La2Pd4Si4ON (P4/mmm)

This crystal was built from LaRh2Si2N (I4/mmm; itself a constructed crystal) by making a 1 + 1 superlattice of N and O (001) planes (on the ordered crystal's own axes), then replacing Rh by Pd.

Method
VASP relaxed the cell in PBEsol, with PBE PAW potentials (N, O, Si, Pd, La), a 520 eV cutoff, Gaussian smearing of 0.1 eV. A copy was also relaxed with the machine-learned potential MACE-MPA-0 and r2SCAN (VASP).

Computing times, on virtual CPUs of a shared Intel Xeon server
Method | k-points | One run
PBEsol (VASP) | 8×8×3 | 6 min on 1 CPU
MS1 (VASP) | 8×8×3 | 9 min on 1 CPU
r2SCAN (VASP) | 8×8×3 | 2.6 min on 6 CPUs
MACE-MPA-0 | n/a | under 1 s on 1 CPU
One run is the wall time to compute the 12-atom cell from scratch, at fixed geometry with those k-points, plus any analysis of its bands, orbitals and charges, which differs between methods.

A machine-learned potential finds that this structure, once disturbed, distorts and gains at least 12 meV per atom. The density of states is a broadened average over interpolated bands, and can be 20% or more from the value at the Fermi level itself.

Structure
data_La2Pd4Si4ON
_symmetry_space_group_name_H-M 'P4/mmm'
_symmetry_Int_Tables_number 123
_cell_length_a 4.016
_cell_length_b 4.016
_cell_length_c 12.024
_cell_angle_alpha 90
_cell_angle_beta 90
_cell_angle_gamma 90
loop_
_atom_site_label
_atom_site_fract_x
_atom_site_fract_y
_atom_site_fract_z
O1 0.5 0.5 0
N1 0 0 0.5
Si1 0 0 0.3576
Si2 0.5 0.5 0.145
Pd1 0 0.5 0.2489
La1 0 0 0
La2 0.5 0.5 0.5

Properties
Property | Method and value
Formation energy (eV/atom) | PBEsol gives −1.192, MACE-MPA-0 gives −1.181, r2SCAN gives −1.203
Volume per atom (Å³) | PBEsol gives 16.16, MACE-MPA-0 gives 16.28, r2SCAN gives 16.52
Bulk modulus (GPa) | MACE-MPA-0 gives 133
Density of states within 0.4 eV of E_F (states/eV per atom) | PBEsol gives 0.40, r2SCAN gives 0.41

It has no band gap in PBEsol.

Stability
At 0 K, MACE-MPA-0 finds it unstable, with imaginary vibration in a supercell of 48 atoms (down to 92i cm⁻¹).